Relaxed structures: Pnma LaLuO3(100) on Pnma LaYO3(100)

1 cell of LaLuO3(100) on 1 of LaYO3(100), with [001] along [001]; the film is strained by +2.3% and +1.6% in the plane and −1.4% along its normal. The learned potential PET-MAD placed the film on the substrate, for up to three pairs of terminations. DFT then relaxed up to 6 Å on each side of the interface, with the rest of the substrate held and the rest of the film rigid, and the same atoms of each slab alone.

The interface (26 La, 14 Lu, 78 O and 12 Y atoms), relaxed in r2SCAN+rVV10:
130
Lattice="5.8676 0 0 0 8.4871 0 0 0 51.2" pbc="T T F"
O 5.118 0.135 6.892
O 5.119 4.106 6.894
O 2.282 2.12 7.359
La 5.817 6.365 7.543
Y 3.102 0.098 7.753
La 0.062 2.122 7.846
Y 3.101 4.144 7.755
O 3.574 6.364 7.964
O 1.266 4.877 8.916
O 1.265 7.856 8.913
O 4.008 0.545 9.625
O 4.009 3.692 9.625
O 0.772 2.121 10.303
La 2.799 6.365 10.389
Y 0.029 0.01 10.707
Y 0.031 4.232 10.708
O 5.147 6.366 11.008
La 3.021 2.121 11.068
O 1.808 4.83 11.911
O 1.808 7.901 11.911
O 4.741 0.587 12.592
O 4.741 3.657 12.592
O 2.17 2.122 13.407
La 0.093 6.365 13.469
Y 2.934 0 13.771
Y 2.934 4.244 13.771
La 5.774 2.122 14.073
O 3.697 6.365 14.134
O 1.126 4.83 14.949
O 1.126 7.901 14.949
O 4.06 0.587 15.63
O 4.06 3.657 15.63
O 0.764 2.122 16.444
La 2.841 6.365 16.506
Y 0 0 16.808
Y 0 4.244 16.808
La 3.027 2.122 17.11
O 5.104 6.365 17.172
O 1.808 4.83 17.986
O 1.808 7.901 17.986
O 4.741 0.587 18.667
O 4.741 3.657 18.667
O 2.17 2.122 19.491
La 0.092 6.365 19.543
Y 2.934 4.245 19.849
Y 2.934 8.486 19.848
La 5.77 2.122 20.152
O 3.697 6.365 20.228
O 1.126 4.827 21.023
O 1.126 7.903 21.023
O 4.069 0.592 21.694
O 4.069 3.652 21.694
O 0.751 2.122 22.557
La 2.853 6.365 22.61
Y 0.001 4.246 22.874
Y 0.001 8.485 22.874
La 3.033 2.122 23.193
O 5.129 6.365 23.252
O 1.817 4.792 24.064
O 1.818 7.939 24.063
O 4.682 0.571 24.704
O 4.682 3.673 24.704
O 2.235 2.122 25.614
La 0.063 6.365 25.632
Lu 2.926 0 25.859
Lu 2.926 4.243 25.859
La 5.769 2.122 26.145
O 3.604 6.365 26.162
O 1.159 4.776 27.029
O 1.159 7.955 27.028
O 4.099 0.532 27.629
O 4.099 3.711 27.629
O 0.665 2.122 28.55
La 2.848 6.365 28.549
Lu 5.859 0.003 28.802
Lu 5.859 4.239 28.802
La 3.017 2.121 29.054
O 5.185 6.365 29.064
O 1.741 4.792 29.984
O 1.742 7.938 29.983
O 4.67 0.575 30.541
O 4.669 3.667 30.541
O 2.238 2.121 31.464
La 0.095 6.365 31.476
Lu 2.929 4.244 31.733
Lu 2.93 8.485 31.732
La 5.764 2.121 31.987
O 3.621 6.365 32
O 1.192 4.82 32.925
O 1.188 7.91 32.923
O 4.122 0.574 33.477
O 4.123 3.669 33.476
O 0.686 2.121 34.398
La 2.83 6.365 34.412
Lu 5.863 0 34.666
Lu 5.863 4.243 34.669
La 3.028 2.121 34.923
O 5.172 6.365 34.936
O 1.734 4.819 35.86
O 1.737 7.912 35.858
O 4.67 0.575 36.412
O 4.669 3.667 36.412
O 2.238 2.121 37.334
La 0.095 6.365 37.347
Lu 2.929 4.244 37.603
Lu 2.93 8.485 37.603
La 5.764 2.121 37.858
O 3.621 6.365 37.871
O 1.192 4.82 38.796
O 1.188 7.91 38.794
O 4.122 0.574 39.347
O 4.123 3.669 39.347
La 2.843 6.365 40.243
O 0.662 2.122 40.363
Lu 5.843 4.249 40.573
Lu 5.843 8.48 40.572
La 3.072 2.12 40.859
O 5.187 6.366 40.871
O 1.84 4.735 41.623
O 1.842 7.997 41.621
O 4.598 0.581 42.307
O 4.599 3.663 42.308
O 2.374 2.121 43.27
Lu 2.763 4.343 43.433
La 5.814 6.364 43.365
Lu 2.761 8.388 43.434
La 0.099 2.123 43.615
O 3.529 6.364 43.735
O 0.804 4.383 44.294
O 0.802 8.345 44.292

The strained slab of Pnma LaLuO3(100) alone (14 La, 14 Lu and 42 O atoms), relaxed in r2SCAN+rVV10:
70
Lattice="5.8676 0 0 0 8.4871 0 0 0 33.6" pbc="T T F"
O 5.021 0.141 7.216
O 5.021 4.097 7.217
O 2.341 2.12 7.773
La 5.736 6.363 7.925
Lu 3.079 0.095 8.067
La 0.029 2.119 8.127
Lu 3.078 4.144 8.067
O 3.434 6.363 8.197
O 1.26 4.787 9.186
O 1.26 7.94 9.185
O 4.015 0.473 9.855
O 4.013 3.768 9.856
O 0.644 2.12 10.614
La 2.776 6.362 10.641
Lu 5.867 0.015 10.906
Lu 5.866 4.225 10.906
O 5.196 6.363 11.037
La 2.988 2.12 11.216
O 1.694 4.794 12.147
O 1.695 7.932 12.146
O 4.671 0.573 12.669
O 4.671 3.665 12.668
O 2.239 2.12 13.591
La 0.096 6.364 13.603
Lu 2.93 4.242 13.86
Lu 2.932 8.483 13.86
La 5.765 2.12 14.115
O 3.622 6.363 14.127
O 1.193 4.818 15.052
O 1.189 7.909 15.051
O 4.123 0.572 15.604
O 4.124 3.667 15.604
O 0.688 2.119 16.526
La 2.831 6.363 16.539
Lu 5.864 4.241 16.796
Lu 5.864 8.485 16.794
La 3.029 2.12 17.051
O 5.173 6.363 17.064
O 1.735 4.817 17.987
O 1.738 7.91 17.985
O 4.671 0.573 18.539
O 4.671 3.665 18.539
O 2.239 2.12 19.462
La 0.096 6.364 19.474
Lu 2.93 4.242 19.731
Lu 2.932 8.483 19.73
La 5.765 2.12 19.985
O 3.622 6.363 19.998
O 1.193 4.818 20.923
O 1.189 7.909 20.921
O 4.123 0.572 21.475
O 4.124 3.667 21.474
La 2.845 6.363 22.37
O 0.663 2.12 22.491
Lu 5.845 4.247 22.701
Lu 5.844 8.479 22.7
La 3.073 2.119 22.986
O 5.188 6.364 22.998
O 1.843 7.995 23.748
O 1.841 4.733 23.75
O 4.6 0.579 24.435
O 4.6 3.661 24.435
O 2.375 2.119 25.397
La 5.815 6.363 25.492
Lu 2.764 4.341 25.561
Lu 2.762 8.386 25.561
La 0.101 2.121 25.743
O 3.53 6.363 25.863
O 0.805 4.381 26.422
O 0.804 8.343 26.419
